Relaxed crystal structures

Ba2CeMoO6 (I4/m), relaxed in r2SCAN+U:
{"group": "I4/m", "cell": {"a": 5.975, "c": 8.633}, "sites": [["Ba", "4d", 0, 0.5, 0.25], ["Ce", "2a", 0, 0, 0], ["Mo", "2b", 0, 0, 0.5], ["O", "4e", 0, 0, 0.2561], ["O", "8h", 0.2298, 0.2988, 0]]}

BaMoO3 (P4/mbm), relaxed in r2SCAN+U:
{"group": "P4/mbm", "cell": {"a": 5.817, "c": 4.03}, "sites": [["Ba", "2b", 0, 0, 0.5], ["Mo", "2d", 0, 0.5, 0], ["O", "2c", 0, 0.5, 0.5], ["O", "4g", 0.2432, 0.7432, 0]]}

CeMoO3 (Pnma), relaxed in r2SCAN+U:
{"group": "Pnma", "cell": {"a": 5.869, "b": 8.05, "c": 5.622}, "sites": [["Ce", "4c", 0.0526, 0.25, 0.9866], ["Mo", "4b", 0, 0, 0.5], ["O", "4c", 0.4569, 0.25, 0.1089], ["O", "8d", 0.3014, 0.0551, 0.6939]]}

Mo2O5 (C2/c), relaxed in r2SCAN+U:
{"group": "C2/c", "cell": {"a": 8.023, "b": 8.144, "c": 7.527, "beta": 118.78}, "sites": [["Mo", "4b", 0, 0.5, 0], ["Mo", "4e", 0, 0.121, 0.25], ["O", "8f", 0.2051, -0.0044, 0.3465], ["O", "8f", -0.0116, 0.2496, 0.0553], ["O", "4e", 0, 0.5383, 0.25]]}

Mo2O4F (C2/c), relaxed in r2SCAN+U:
{"group": "C2/c", "cell": {"a": 8.2, "b": 7.827, "c": 8.031, "beta": 120.6}, "sites": [["Mo", "4b", 0, 0.5, 0], ["Mo", "4e", 0, 0.1106, 0.25], ["O", "8f", 0.2053, -0.0178, 0.3397], ["O", "8f", -0.0213, 0.2446, 0.0629], ["F", "4e", 0, 0.5658, 0.25]]}

BaCeMo2O6 (P21), relaxed in r2SCAN+U:
{"group": "P2_1", "cell": {"a": 5.734, "b": 5.803, "c": 8.121, "beta": 90.36}, "sites": [["Ba", "2a", 0.2438, 0, 0.0011], ["Ce", "2a", 0.2516, 0.0566, 0.4974], ["Mo", "2a", 0.246, 0.5198, 0.2538], ["Mo", "2a", 0.2502, 0.52, 0.7462], ["O", "2a", 0.0337, 0.2255, 0.759], ["O", "2a", 0.0418, 0.2288, 0.2367], ["O", "2a", 0.173, 0.4956, 0.4968], ["O", "2a", 0.2925, 0.5251, 0.0109], ["O", "2a", 0.4612, 0.8053, 0.3083], ["O", "2a", 0.4733, 0.8125, 0.6989]]}

CeMoO3 (R3c), relaxed in r2SCAN+U:
{"group": "R3c", "cell": {"a": 5.793, "c": 13.87}, "sites": [["Ce", "6a", 0, 0, 0.275], ["Mo", "6a", 0, 0, 0.0077], ["O", "18b", 0.4084, 0.0147, 0.2502]]}

Ba2CeMoO6 (P4/mnc), relaxed in r2SCAN+U:
{"group": "P4/mnc", "cell": {"a": 5.987, "c": 8.632}, "sites": [["Ba", "4d", 0, 0.5, 0.25], ["Ce", "2a", 0, 0, 0], ["Mo", "2b", 0, 0, 0.5], ["O", "4e", 0, 0, 0.2561], ["O", "8h", 0.2374, 0.2907, 0]]}
